Relaxed structures from a DFT study of an O vacancy near the interface of amorphous Al2O3 on β-Ga2O3(-201)

They can include metastable forms and reference structures, such as a clean host or a free molecule. Learned potentials proposed many of the starting structures, and made any amorphous part.

A periodic cell (Al48Ga60O161), relaxed in r2SCAN:
269
Lattice="10.5862 0 0 0.3246 10.5813 0 0 0 25.3893" pbc="T T T"
Al 0.45 9.934 0.019
Ga 5.938 8.67 0.163
Ga 9.936 2.215 0.331
Ga 3.637 6.629 0.253
Ga 7.784 0.185 0.366
Ga 1.537 4.269 0.363
O 3.262 4.853 0.843
O 5.402 6.935 0.802
O 0.22 5.495 1.047
O 7.592 9.1 1.021
O 9.577 0.483 1.148
O 0.996 2.667 1.112
O 4.781 9.944 1.119
O 3.945 1.959 1.195
O 8.687 3.397 1.232
O 6.168 4.068 1.226
O 8.295 6.157 1.184
O 6.648 1.417 1.301
O 2.573 7.697 1.284
O 10.467 8.519 1.296
O 1.846 10.438 1.312
Ga 6.429 5.896 2.042
Ga 4.296 3.785 2.075
Ga 2.077 1.602 2.239
Ga 0.992 7.199 2.234
Ga 8.654 8.034 2.169
Ga 3.205 9.28 2.153
Ga 5.08 0.786 2.413
Ga 9.374 4.994 2.431
Ga 7.218 2.894 2.523
Ga 10.823 10.118 2.617
O 4.9 5.318 3.146
O 2.762 3.191 3.187
O 7.091 7.372 3.172
O 3.314 0.404 3.28
O 9.866 6.745 3.258
O 5.484 2.519 3.357
O 7.693 4.614 3.363
O 2.03 6.033 3.418
O 4.256 8.197 3.425
O 1.466 8.838 3.402
O 9.241 9.457 3.443
O 0.615 1.073 3.49
O 10.488 3.922 3.517
O 6.435 10.256 3.541
O 8.329 1.77 3.578
Ga 1.629 4.351 4.043
Ga 3.741 6.504 3.957
Ga 5.958 8.538 4.028
Ga 7.783 0.107 4.15
Ga 10.003 2.268 4.151
Ga 3.186 0.531 5.144
Ga 9.745 6.895 5.129
Ga 5.368 2.649 5.207
Ga 7.566 4.768 5.208
Ga 1.372 8.964 5.24
O 4.879 0.962 5.733
O 9.269 5.215 5.727
O 0.841 7.289 5.742
O 3.059 9.443 5.747
O 7.071 3.082 5.753
O 1.48 4.487 5.919
O 6.41 5.96 5.946
O 3.651 6.611 5.867
O 5.847 8.71 5.911
O 7.681 0.267 5.995
O 2.054 1.719 5.963
O 9.867 2.397 5.997
O 4.219 3.846 5.951
O 8.598 8.063 5.952
O 10.785 10.172 5.984
Ga 4.849 5.387 6.941
Ga 1.895 6.238 6.948
Ga 4.09 8.358 6.942
Ga 0.499 1.138 6.984
Ga 8.101 2.03 7.015
Ga 2.672 3.258 6.967
Ga 10.288 4.149 6.984
Ga 7.047 7.49 6.959
Ga 9.226 9.594 6.986
Ga 6.247 10.485 6.977
O 9.313 0.783 8.005
O 6.542 1.446 8.011
O 0.916 2.905 7.993
O 8.73 3.576 8.014
O 3.098 5.027 7.983
O 0.35 5.663 8.005
O 5.273 7.123 7.975
O 2.523 7.783 7.957
O 7.455 9.234 7.992
O 4.711 9.89 7.989
O 1.536 0.071 8.22
O 3.715 2.198 8.211
O 5.888 4.325 8.215
O 8.081 6.428 8.217
O 10.264 8.529 8.223
Ga 3.236 0.511 8.759
Ga 5.399 2.65 8.788
Ga 7.574 4.763 8.802
Ga 9.777 6.85 8.79
Ga 1.378 8.964 8.768
Ga 5.175 7.251 9.841
Ga 9.198 0.912 9.861
Ga 0.792 3.046 9.851
Ga 2.981 5.152 9.851
Ga 7.351 9.363 9.853
O 0.309 1.36 10.411
O 2.492 3.471 10.409
O 4.672 5.586 10.436
O 6.864 7.684 10.425
O 9.04 9.81 10.419
O 3.125 0.639 10.623
O 8.041 2.113 10.632
O 10.218 4.24 10.628
O 4.009 8.438 10.613
O 1.258 9.091 10.631
O 6.19 10.572 10.611
O 5.297 2.773 10.655
O 7.474 4.894 10.672
O 1.83 6.339 10.659
O 9.669 6.989 10.659
Ga 1.358 0.279 11.623
Ga 6.485 1.527 11.643
Ga 4.646 9.981 11.618
Ga 3.537 2.41 11.66
Ga 8.671 3.657 11.654
Ga 5.702 4.529 11.706
Ga 0.263 5.764 11.68
Ga 7.894 6.63 11.709
Ga 2.461 7.87 11.654
Ga 10.089 8.735 11.66
O 1.993 1.804 12.642
O 10.712 10.284 12.63
O 4.739 1.172 12.714
O 6.936 3.298 12.736
O 4.135 3.953 12.671
O 6.329 6.064 12.708
O 8.533 8.172 12.666
O 2.883 9.609 12.66
O 7.521 0.45 12.84
O 9.715 2.584 12.837
O 9.123 5.412 12.776
O 0.691 7.533 12.777
O 5.683 8.911 12.834
O 1.3 4.68 12.854
O 3.466 6.846 12.948
Ga 9.223 0.901 13.345
Ga 0.828 2.999 13.388
Ga 7.37 9.351 13.408
Ga 2.97 5.149 13.453
Ga 5.165 7.268 13.465
Al 2.805 9.73 14.426
Al 4.68 1.209 14.517
Al 6.896 3.381 14.531
Al 9.151 5.488 14.6
Al 0.572 7.638 14.589
O 4.46 10.151 14.94
O 6.309 1.761 15.004
O 1.306 0.232 15.15
O 8.552 3.867 15.09
O 0.202 5.971 15.117
O 2.179 8.23 15.144
O 9.094 0.982 15.185
O 0.749 2.901 15.218
O 5.681 4.53 15.217
O 2.888 5.04 15.264
O 8.029 6.673 15.321
O 5.348 7.37 15.314
O 7.275 9.486 15.252
O 3.538 2.304 15.364
O 10.002 8.75 15.393
Al 6.45 6.071 15.929
Al 1.866 1.702 16.01
Al 7.32 0.662 16.106
Al 4.079 3.896 16.097
Al 9.663 2.722 16.214
Al 5.58 9.047 16.163
Al 10.51 10.348 16.17
Al 1.378 5.162 16.449
Al 8.476 8.292 16.425
Al 2.36 8.307 16.942
O 5.658 0.125 17.058
O 0.124 1.36 17.124
O 7.996 2.229 17.095
O 10.507 4.166 17.184
O 8.745 10.192 17.224
O 1.531 6.788 17.342
O 6.766 8.078 17.345
O 3.965 9.036 17.252
O 2.684 4.195 17.445
O 6.949 5.252 17.408
O 2.614 1.024 17.55
O 1.05 9.435 17.466
O 5.124 3.506 17.666
O 9.327 7.199 17.707
Al 4.102 0.125 17.905
Al 7.003 3.408 18.086
Al 1.085 0.412 18.297
Al 8.229 5.952 18.381
Al 3.854 4.124 18.723
Al 0.35 7.445 18.677
Al 7.834 0.565 18.798
Al 10.248 4.11 18.92
O 8.491 4.257 18.987
Al 6.657 8.282 19.124
O 6.641 1.929 19.192
O 10.745 5.758 19.527
O 4.381 0.422 19.651
O 4.26 5.543 19.689
O 7.511 6.813 19.75
O 2.131 7.873 19.669
O 4.947 8.343 19.718
O 7.577 9.657 19.691
O 0.513 2.871 19.842
O 9.191 0.713 19.863
O 10.32 8.578 19.944
O 1.203 0.152 19.966
O 3.546 2.947 20.012
Al 3.656 7.162 20.125
Al 5.211 2.012 20.258
Al 1.976 3.076 20.812
Al 4.426 9.712 20.817
Al 10.571 1.279 20.897
Al 1.253 9.088 20.89
Al 9.073 9.63 20.869
O 5.867 3.662 21.113
Al 0.394 5.885 21.267
Al 5.081 5.298 21.38
Al 8.034 6.506 21.431
O 1.695 4.679 21.638
O 9.35 5.287 21.83
O 4.134 6.856 21.814
O 2.938 9.442 21.808
O 1.623 1.828 21.948
O 10.603 10.268 21.917
O 5.23 1.398 21.983
O 0.918 7.367 22.041
O 8.623 8.08 21.956
O 6.454 6.216 22.121
O 5.589 9.296 22.076
O 7.82 0.076 22.257
O 9.564 2.273 22.253
Al 6.176 0.061 22.736
Al 5.341 3.032 22.715
O 4.234 4.413 22.763
Al 5.5 7.643 22.853
Al 9.329 3.849 23.043
Al 9.264 0.688 23.206
Al 2.596 4.767 23.183
Al 3.119 9.427 23.606
Al 1.786 1.697 23.678
Al 8.61 8.277 23.719
Al 0.918 7.353 23.789
O 6.896 7.986 24.026
O 3.163 0.575 24.112
O 2.149 3.364 24.15
O 8.006 4.42 24.186
O 2.163 6.128 24.233
O 4.278 8.174 24.202
O 0.294 0.974 24.339
O 9.79 6.998 24.265
O 1.523 8.94 24.28
O 5.633 2.587 24.369
O 9.386 9.749 24.377
O 6.261 10.57 24.496
O 8.298 1.724 24.612
Al 4.643 1.103 25.135
Al 9.283 5.5 25.172
Al 7.146 3.17 25.252

A periodic cell (Al48Ga60O161), relaxed in r2SCAN:
269
Lattice="10.5862 0 0 0.3246 10.5813 0 0 0 25.3893" pbc="T T T"
Al 0.465 9.942 0.022
Ga 5.965 8.685 0.123
Ga 3.676 6.66 0.215
Ga 9.871 2.277 0.325
Ga 7.836 0.138 0.408
Ga 1.69 4.243 0.435
O 3.374 4.861 0.832
O 5.444 6.944 0.788
O 7.599 9.081 1.039
O 0.977 2.679 1.077
O 0.377 5.507 1.053
O 4.766 9.955 1.105
O 9.591 0.479 1.168
O 3.894 1.92 1.226
O 6.191 4.024 1.201
O 8.377 6.133 1.163
O 6.663 1.442 1.272
O 2.605 7.694 1.283
O 10.486 8.498 1.308
O 1.85 10.434 1.309
O 8.781 3.377 1.41
Ga 6.448 5.891 2.031
Ga 4.335 3.77 2.099
Ga 2.071 1.604 2.221
Ga 1.034 7.191 2.243
Ga 8.687 8.023 2.182
Ga 3.212 9.277 2.163
Ga 5.063 0.79 2.418
Ga 7.268 2.903 2.536
Ga 9.378 4.946 2.469
Ga 10.837 10.115 2.623
O 4.934 5.315 3.145
O 2.759 3.208 3.16
O 7.118 7.363 3.159
O 3.314 0.392 3.294
O 5.5 2.518 3.348
O 9.893 6.716 3.255
O 7.671 4.642 3.375
O 2.067 6.031 3.423
O 4.284 8.191 3.418
O 1.487 8.836 3.405
O 0.628 1.077 3.483
O 9.258 9.445 3.453
O 6.454 10.256 3.51
O 8.331 1.757 3.613
O 10.519 3.926 3.562
Ga 3.776 6.502 3.963
Ga 5.983 8.536 4.019
Ga 1.655 4.358 4.07
Ga 7.793 0.092 4.164
Ga 10.016 2.263 4.156
Ga 9.754 6.888 5.13
Ga 3.191 0.527 5.153
Ga 5.376 2.648 5.209
Ga 7.563 4.775 5.224
Ga 1.379 8.961 5.247
O 4.892 0.958 5.721
O 9.271 5.212 5.73
O 0.851 7.283 5.737
O 3.067 9.437 5.748
O 7.077 3.083 5.753
O 4.222 3.848 5.943
O 1.494 4.492 5.934
O 3.663 6.611 5.868
O 8.607 8.061 5.947
O 5.861 8.712 5.901
O 7.685 0.26 6.002
O 2.06 1.722 5.963
O 9.874 2.395 6.002
O 6.407 5.968 5.95
O 10.791 10.173 5.98
Ga 4.851 5.388 6.949
Ga 4.098 8.357 6.943
Ga 0.505 1.139 6.99
Ga 8.108 2.03 7.018
Ga 2.679 3.257 6.979
Ga 10.292 4.148 6.991
Ga 1.9 6.239 6.957
Ga 7.053 7.494 6.964
Ga 9.234 9.592 6.991
Ga 6.255 10.485 6.979
O 9.318 0.781 8.007
O 6.547 1.448 8.007
O 0.921 2.906 7.997
O 8.732 3.577 8.014
O 3.107 5.028 7.988
O 0.353 5.664 8.006
O 5.277 7.129 7.978
O 2.527 7.784 7.956
O 7.46 9.231 7.993
O 4.716 9.893 7.983
O 1.545 0.067 8.216
O 3.726 2.193 8.206
O 5.895 4.323 8.21
O 8.088 6.426 8.214
O 10.273 8.526 8.218
Ga 3.242 0.509 8.765
Ga 5.405 2.65 8.794
Ga 7.578 4.765 8.807
Ga 9.781 6.851 8.795
Ga 1.384 8.964 8.775
Ga 5.172 7.259 9.846
Ga 9.197 0.916 9.865
Ga 0.79 3.05 9.857
Ga 2.981 5.158 9.858
Ga 7.349 9.368 9.857
O 0.31 1.361 10.406
O 2.494 3.473 10.402
O 4.674 5.59 10.432
O 6.864 7.687 10.421
O 9.042 9.811 10.414
O 3.122 0.643 10.624
O 8.037 2.12 10.627
O 10.214 4.247 10.625
O 4.004 8.447 10.611
O 1.257 9.096 10.632
O 6.186 10.579 10.604
O 5.295 2.778 10.655
O 7.472 4.899 10.672
O 1.826 6.347 10.656
O 9.668 6.995 10.659
Ga 1.355 0.285 11.628
Ga 6.482 1.533 11.645
Ga 4.643 9.989 11.623
Ga 3.533 2.416 11.662
Ga 8.667 3.662 11.657
Ga 5.699 4.535 11.71
Ga 0.26 5.771 11.683
Ga 7.891 6.636 11.711
Ga 2.456 7.878 11.659
Ga 10.086 8.741 11.665
O 1.986 1.815 12.637
O 10.707 10.291 12.628
O 4.733 1.175 12.71
O 6.931 3.301 12.734
O 4.129 3.962 12.665
O 6.324 6.073 12.705
O 8.528 8.18 12.665
O 2.877 9.615 12.665
O 7.52 0.452 12.832
O 9.715 2.586 12.83
O 1.3 4.685 12.847
O 9.119 5.42 12.77
O 0.686 7.54 12.781
O 5.683 8.916 12.828
O 3.463 6.851 12.944
Ga 9.219 0.907 13.349
Ga 0.823 3.008 13.391
Ga 7.366 9.357 13.415
Ga 2.967 5.157 13.457
Ga 5.16 7.277 13.465
Al 2.793 9.737 14.436
Al 4.668 1.213 14.515
Al 6.888 3.384 14.534
Al 9.14 5.498 14.595
Al 0.565 7.645 14.598
O 4.451 10.154 14.937
O 6.297 1.761 14.994
O 1.297 0.254 15.14
O 8.547 3.877 15.071
O 0.191 5.976 15.111
O 9.086 0.985 15.184
O 0.74 2.925 15.219
O 5.667 4.534 15.205
O 2.167 8.239 15.157
O 2.882 5.053 15.265
O 8.014 6.681 15.313
O 5.334 7.377 15.311
O 7.264 9.495 15.255
O 3.527 2.313 15.351
O 9.988 8.757 15.396
Al 6.434 6.074 15.92
Al 1.858 1.721 16.008
Al 7.307 0.678 16.113
Al 4.065 3.899 16.096
Al 9.642 2.738 16.212
Al 5.563 9.057 16.164
Al 10.502 10.358 16.171
Al 1.36 5.157 16.444
Al 8.463 8.294 16.427
Al 2.341 8.313 16.965
O 5.644 0.132 17.058
O 0.11 1.381 17.122
O 7.972 2.26 17.059
O 10.48 4.179 17.185
O 8.723 10.202 17.233
O 1.506 6.784 17.344
O 6.748 8.079 17.336
O 3.951 9.051 17.258
O 2.651 4.172 17.428
O 6.928 5.247 17.392
O 1.043 9.465 17.447
O 2.608 1.041 17.546
O 5.095 3.51 17.661
O 9.311 7.185 17.705
Al 4.095 0.144 17.917
Al 6.974 3.399 18.09
Al 1.079 0.432 18.285
Al 8.208 5.936 18.362
Al 3.813 4.11 18.722
Al 0.329 7.405 18.695
Al 7.793 0.528 18.817
Al 10.219 4.098 18.919
O 8.466 4.247 18.981
Al 6.624 8.26 19.112
O 6.624 1.903 19.164
O 10.712 5.733 19.563
O 2.104 7.901 19.624
O 4.369 0.437 19.668
O 4.173 5.557 19.66
O 7.476 6.794 19.722
O 4.922 8.331 19.716
O 7.543 9.622 19.704
O 9.144 0.676 19.886
O 0.469 2.865 19.856
O 10.301 8.575 19.919
O 1.169 0.166 19.953
O 3.494 2.932 20
Al 3.605 7.168 20.118
Al 5.216 2.061 20.278
Al 1.945 3.059 20.82
Al 1.231 9.097 20.846
Al 4.411 9.706 20.795
Al 10.527 1.27 20.898
O 5.833 3.727 20.94
Al 9.056 9.589 20.86
Al 5.037 5.292 21.336
Al 0.324 5.792 21.318
Al 7.993 6.477 21.393
O 1.689 4.649 21.671
O 9.235 5.222 21.837
O 4.091 6.851 21.805
O 2.914 9.419 21.77
O 8.643 8.021 21.921
O 10.605 10.224 21.917
O 5.417 1.482 21.977
O 1.575 1.813 21.953
O 0.904 7.304 22.003
O 6.413 6.231 22.086
O 5.542 9.317 22.089
O 9.497 2.191 22.235
O 8.149 10.529 22.318
Al 6.166 0.069 22.743
Al 5.721 3.145 22.752
O 4.334 4.392 22.771
Al 5.486 7.639 22.828
Al 8.755 3.684 22.888
Al 9.271 0.631 23.198
Al 2.686 4.751 23.166
Al 3.105 9.412 23.558
Al 1.737 1.721 23.674
Al 0.982 7.359 23.735
Al 8.626 8.287 23.667
O 6.917 7.966 23.997
O 3.065 0.539 24.099
O 2.071 3.406 24.151
O 2.209 6.124 24.215
O 9.864 7.035 24.242
O 4.271 8.161 24.192
O 1.527 8.946 24.262
O 0.239 1.022 24.354
O 5.344 2.448 24.406
O 9.676 4.113 24.402
O 9.41 9.727 24.404
O 6.205 10.509 24.503
O 8.247 1.689 24.667
Al 4.502 0.991 25.13
Al 6.838 2.844 25.261
Al 9.553 5.641 25.279

A periodic cell (Al48Ga60O161, charge +1, net moment 1 μB), relaxed in r2SCAN:
269
Lattice="10.5862 0 0 0.3246 10.5813 0 0 0 25.3893" pbc="T T T"
Al 0.453 9.952 0.023
Al 6.932 2.828 0.078
Ga 5.942 8.671 0.135
Ga 3.646 6.664 0.226
Ga 9.842 2.231 0.348
Ga 7.798 0.123 0.365
Ga 1.656 4.242 0.465
O 3.341 4.865 0.831
O 5.418 6.932 0.785
O 7.582 9.073 1.032
O 0.924 2.68 1.087
O 0.344 5.506 1.054
O 4.76 9.968 1.099
O 9.556 0.471 1.155
O 3.898 1.94 1.219
O 8.355 6.131 1.158
O 6.647 1.418 1.304
O 8.616 3.348 1.295
O 6.137 4.035 1.264
O 2.578 7.71 1.279
O 10.468 8.509 1.301
O 1.83 10.449 1.308
Ga 4.299 3.78 2.113
Ga 6.395 5.896 2.061
Ga 2.041 1.603 2.228
Ga 8.659 8.034 2.193
Ga 3.193 9.285 2.166
Ga 1.012 7.211 2.257
Ga 5.038 0.784 2.443
Ga 9.332 4.972 2.458
Ga 7.22 2.907 2.639
Ga 10.811 10.115 2.626
O 2.712 3.217 3.139
O 4.891 5.32 3.166
O 7.088 7.36 3.157
O 3.29 0.398 3.292
O 9.864 6.727 3.252
O 5.465 2.507 3.38
O 7.661 4.64 3.391
O 2.035 6.033 3.413
O 4.262 8.19 3.409
O 1.466 8.844 3.405
O 9.235 9.447 3.449
O 0.602 1.078 3.477
O 10.473 3.914 3.505
O 6.436 10.245 3.515
O 8.328 1.745 3.607
Ga 3.736 6.511 3.981
Ga 5.956 8.531 4.035
Ga 1.606 4.365 4.06
Ga 7.771 0.085 4.175
Ga 10.002 2.261 4.174
Ga 9.734 6.893 5.137
Ga 3.17 0.524 5.163
Ga 5.352 2.642 5.248
Ga 7.551 4.777 5.254
Ga 1.359 8.964 5.255
O 4.874 0.944 5.724
O 7.068 3.073 5.74
O 9.267 5.207 5.718
O 0.836 7.281 5.726
O 3.053 9.43 5.74
O 4.197 3.852 5.944
O 1.465 4.487 5.92
O 6.385 5.971 5.948
O 3.638 6.612 5.873
O 8.582 8.065 5.941
O 5.84 8.708 5.907
O 7.667 0.26 6.006
O 2.037 1.724 5.954
O 9.858 2.398 6.005
O 10.768 10.178 5.974
Ga 0.488 1.138 6.997
Ga 8.091 2.027 7.029
Ga 2.656 3.258 6.979
Ga 10.276 4.149 7
Ga 4.83 5.389 6.957
Ga 1.879 6.241 6.96
Ga 7.034 7.494 6.972
Ga 4.077 8.357 6.955
Ga 9.216 9.591 6.996
Ga 6.237 10.48 6.991
O 9.304 0.78 8.008
O 6.525 1.45 8.002
O 0.906 2.905 7.996
O 8.711 3.58 8.007
O 3.084 5.025 7.984
O 0.335 5.666 8.001
O 5.26 7.124 7.979
O 2.506 7.785 7.954
O 7.445 9.229 7.995
O 4.697 9.89 7.986
O 1.532 0.063 8.208
O 3.71 2.19 8.197
O 5.881 4.317 8.201
O 8.075 6.42 8.205
O 10.259 8.521 8.21
Ga 3.225 0.509 8.767
Ga 5.385 2.65 8.797
Ga 7.559 4.764 8.812
Ga 9.764 6.85 8.798
Ga 1.367 8.964 8.778
Ga 9.191 0.908 9.87
Ga 0.785 3.042 9.862
Ga 2.972 5.15 9.86
Ga 5.165 7.25 9.851
Ga 7.342 9.358 9.863
O 0.306 1.352 10.403
O 2.489 3.463 10.401
O 4.668 5.578 10.428
O 6.859 7.676 10.419
O 9.037 9.801 10.412
O 3.116 0.639 10.623
O 8.03 2.114 10.623
O 10.206 4.24 10.62
O 1.817 6.34 10.65
O 3.996 8.44 10.606
O 1.248 9.09 10.632
O 6.18 10.572 10.603
O 5.287 2.772 10.655
O 7.463 4.892 10.673
O 9.659 6.987 10.659
Ga 1.349 0.277 11.629
Ga 6.477 1.526 11.641
Ga 4.636 9.981 11.617
Ga 3.528 2.408 11.665
Ga 8.662 3.655 11.654
Ga 5.692 4.527 11.71
Ga 0.254 5.762 11.679
Ga 7.885 6.626 11.714
Ga 2.45 7.868 11.654
Ga 10.081 8.732 11.666
O 1.983 1.803 12.64
O 10.703 10.283 12.628
O 4.732 1.169 12.709
O 6.927 3.294 12.731
O 4.125 3.952 12.668
O 6.319 6.063 12.706
O 8.524 8.17 12.662
O 2.875 9.607 12.657
O 7.516 0.447 12.83
O 9.71 2.58 12.828
O 1.295 4.676 12.844
O 9.115 5.407 12.772
O 0.684 7.529 12.773
O 5.675 8.908 12.823
O 3.458 6.841 12.937
Ga 9.215 0.901 13.343
Ga 0.819 2.998 13.387
Ga 7.36 9.35 13.401
Ga 2.962 5.147 13.451
Ga 5.154 7.268 13.461
Al 2.8 9.727 14.425
Al 4.675 1.207 14.512
Al 6.887 3.376 14.527
Al 9.144 5.48 14.598
Al 0.57 7.631 14.586
O 4.456 10.148 14.938
O 6.304 1.756 15.001
O 1.301 0.229 15.146
O 8.543 3.858 15.089
O 0.196 5.964 15.11
O 2.178 8.225 15.139
O 9.088 0.982 15.182
O 0.743 2.9 15.214
O 5.67 4.524 15.207
O 7.267 9.485 15.243
O 2.881 5.038 15.26
O 8.02 6.668 15.312
O 5.336 7.367 15.307
O 3.533 2.302 15.355
O 9.997 8.745 15.382
Al 6.438 6.065 15.915
Al 1.865 1.702 16
Al 7.316 0.654 16.096
Al 4.071 3.892 16.09
Al 9.655 2.713 16.208
Al 5.572 9.046 16.153
Al 10.504 10.341 16.163
Al 1.371 5.153 16.437
Al 8.469 8.288 16.407
Al 2.363 8.299 16.937
O 5.662 0.12 17.061
O 0.119 1.354 17.121
O 7.99 2.212 17.107
O 10.493 4.162 17.174
O 8.743 10.181 17.212
O 1.527 6.78 17.332
O 6.759 8.071 17.325
O 3.965 9.038 17.254
O 2.668 4.182 17.437
O 6.938 5.239 17.392
O 2.616 1.023 17.541
O 1.047 9.424 17.457
O 5.111 3.501 17.663
O 9.319 7.191 17.693
Al 4.106 0.132 17.904
Al 6.988 3.402 18.084
Al 1.092 0.402 18.274
Al 8.216 5.946 18.354
Al 0.341 7.439 18.648
Al 3.837 4.116 18.717
Al 7.82 0.573 18.774
Al 10.239 4.109 18.904
O 8.483 4.26 18.986
Al 6.645 8.289 19.093
O 6.633 1.93 19.195
O 10.745 5.753 19.517
O 2.136 7.886 19.647
O 4.379 0.433 19.658
O 4.23 5.54 19.685
O 7.482 6.813 19.715
O 4.947 8.338 19.716
O 7.565 9.656 19.676
O 0.493 2.878 19.85
O 1.198 0.157 19.949
O 9.176 0.694 19.854
O 10.319 8.575 19.917
O 3.526 2.948 20.014
Al 3.649 7.162 20.113
Al 5.209 2.033 20.272
Al 1.963 3.081 20.814
Al 9.07 9.623 20.826
Al 4.425 9.708 20.797
Al 10.567 1.264 20.863
Al 1.254 9.086 20.85
O 5.85 3.686 21.062
Al 0.381 5.876 21.251
Al 5.06 5.287 21.369
Al 8.004 6.519 21.378
O 1.68 4.681 21.661
O 9.297 5.285 21.783
O 4.127 6.849 21.814
O 2.936 9.439 21.786
O 8.633 8.064 21.916
O 10.609 10.248 21.906
O 5.305 1.436 22
O 1.608 1.835 21.953
O 0.927 7.364 22.001
O 6.45 6.207 22.12
O 5.569 9.305 22.081
O 9.551 2.217 22.201
O 7.822 0.02 22.279
Al 6.172 0.062 22.738
Al 5.5 3.07 22.752
Al 8.993 3.767 22.777
O 4.268 4.39 22.793
Al 5.499 7.643 22.836
Al 9.275 0.657 23.175
Al 2.625 4.779 23.181
Al 3.124 9.448 23.571
Al 1.738 1.734 23.679
Al 0.986 7.406 23.733
Al 8.621 8.304 23.662
O 6.918 7.976 24.006
O 3.1 0.586 24.109
O 2.019 3.431 24.161
O 2.193 6.163 24.214
O 9.868 7.076 24.232
O 4.282 8.189 24.199
O 0.232 1.036 24.348
O 1.534 8.988 24.263
O 5.495 2.511 24.437
O 9.643 4.193 24.365
O 9.388 9.756 24.385
O 6.237 10.536 24.505
O 8.238 1.726 24.633
Al 4.546 1.014 25.157
Al 9.545 5.695 25.275
